Relaxed point defects in CuAlO2 (P41212)

Each is one defect in a periodic cell, named by the atoms that it adds and removes. Nearby atoms may have rearranged, and its site needn't be the most stable one. Unless it was free, the lattice is the bulk crystal's, which may come from another functional.

O in place of one Cu atom (Al16Cu15O33, charge -3), loosely relaxed in r2SCAN:
64
Lattice="5.4331 5.4331 -6.3791 5.4331 -5.4331 -6.3791 -5.4331 5.4331 -6.3791" pbc="T T T"
Cu 4.062 6.701 -17.48
O 6.23 3.99 -16.037
Al 4.486 4.312 -15.875
O 4.255 6.064 -15.634
O 3.72 3.377 -14.635
Cu 1.781 4.148 -14.594
O 7.435 1.777 -14.178
Cu 6.701 4.001 -14.184
O 2.005 6.948 -14.196
Al 3.457 1.697 -14.113
O 4.764 0.877 -13.195
Al 6.459 1.008 -12.902
Al 1.071 6.414 -12.793
O 1.294 4.678 -12.697
Al 1.048 1.194 -12.636
O 2.63 2.14 -12.425
O 6.795 1.989 -11.469
O 1.656 7.405 -11.455
Al 1.798 3.599 -11.37
Cu 4.145 6.665 -11.158
O 0.651 2.162 -11.093
Al 7.104 3.693 -11.104
Cu -1.213 6.844 -11.088
O 3.547 -1.411 -10.918
Cu 3.611 1.554 -10.895
O 3.391 3.993 -10.767
O 6.341 -1.009 -10.03
O 0.769 4.516 -9.999
Cu 6.985 1.32 -9.685
O 6.163 4.12 -9.682
Al 4.625 -0.899 -9.625
Al -0.989 4.553 -9.638
Cu 1.395 6.463 -9.61
Al 4.421 4.448 -9.491
Cu 1.299 1.687 -9.422
O 4.352 0.821 -9.293
O -1.427 6.232 -9.32
O 4.162 6.204 -9.321
O -1.376 3.477 -8.288
O 4.233 -1.908 -8.231
Cu 1.498 4.277 -8.238
O 3.893 3.499 -8.095
Al 3.769 -3.609 -7.98
Al -1.685 1.761 -7.999
O -3.743 6.552 -7.981
Al 3.756 1.758 -7.918
Cu -4.103 4.307 -7.824
O 2.038 1.384 -7.733
O 4.657 -4.238 -6.614
O -0.736 1.339 -6.589
O 4.755 1.285 -6.552
Cu -1.436 4.304 -6.476
Cu 4.047 -1.405 -6.388
Al 0.977 1.004 -6.379
Cu 4.623 4.277 -6.418
O 1.612 4.77 -6.374
O 1.187 -0.704 -6.052
O -4.2 4.83 -5.911
O 1.548 2.105 -5.142
Al 1.945 3.811 -4.951
Al -3.619 3.688 -4.687
O 3.422 -1.47 -4.586
O 3.67 3.892 -4.627
Cu 1.385 1.515 -3.372

O in place of one Cu atom (Al16Cu15O33, charge -2, atomic moments summing to 1 μB), loosely relaxed in r2SCAN:
64
Lattice="5.4331 5.4331 -6.3791 5.4331 -5.4331 -6.3791 -5.4331 5.4331 -6.3791" pbc="T T T"
O 6.181 4.027 -16.041
Al 4.435 4.369 -15.911
O 4.205 6.127 -15.67
O 3.646 3.397 -14.705
Cu 1.728 4.21 -14.547
O 7.425 1.752 -14.173
Cu 6.647 4.002 -14.201
Al 3.47 1.722 -14.13
O 1.998 7.016 -14.137
O 4.734 0.991 -13.075
Al 6.459 1.004 -12.881
Al 1.039 1.143 -12.681
O 1.272 4.7 -12.661
Al 1.073 6.442 -12.743
O 2.528 2.188 -12.51
O 6.931 1.934 -11.438
Al 1.759 3.567 -11.375
O 1.677 7.406 -11.395
Cu 4.156 6.669 -11.185
Cu -1.354 1.508 -11.134
O 0.65 2.057 -11.077
Al 7.126 3.669 -11.109
Cu -1.194 6.849 -11.067
Cu 3.671 1.651 -10.992
O 3.52 -1.324 -10.917
O 3.386 3.823 -10.74
O 6.333 -1.04 -10.011
O 0.779 4.447 -9.998
O 6.144 4.081 -9.709
Al 4.619 -0.863 -9.619
Cu 6.946 1.332 -9.61
Al -0.966 4.552 -9.614
Cu 1.36 6.417 -9.581
Al 4.406 4.424 -9.503
Cu 1.32 1.612 -9.414
O 4.13 6.18 -9.364
O 4.376 0.875 -9.322
O -1.318 6.248 -9.285
O -1.41 3.511 -8.254
O 4.191 -1.894 -8.245
Cu 1.504 4.238 -8.23
O 3.877 3.527 -8.067
Al 3.752 -3.609 -8.025
Al -1.687 1.778 -7.98
O -3.668 6.371 -8.005
Al 3.776 1.771 -7.916
Cu -3.996 4.279 -7.88
O 2.069 1.363 -7.729
O 4.679 -4.227 -6.675
O -0.706 1.331 -6.602
O 4.767 1.342 -6.529
Cu -1.44 4.299 -6.453
Cu 4.052 -1.411 -6.387
Al 1.005 0.981 -6.377
Cu 4.713 4.247 -6.444
O 1.527 4.741 -6.374
O 1.21 -0.736 -6.059
O -4.249 4.781 -5.921
O 1.572 2.076 -5.127
Al 1.921 3.8 -4.954
Al -3.631 3.696 -4.653
O 3.648 3.985 -4.686
O 3.448 -1.487 -4.563
Cu 1.443 1.427 -3.378
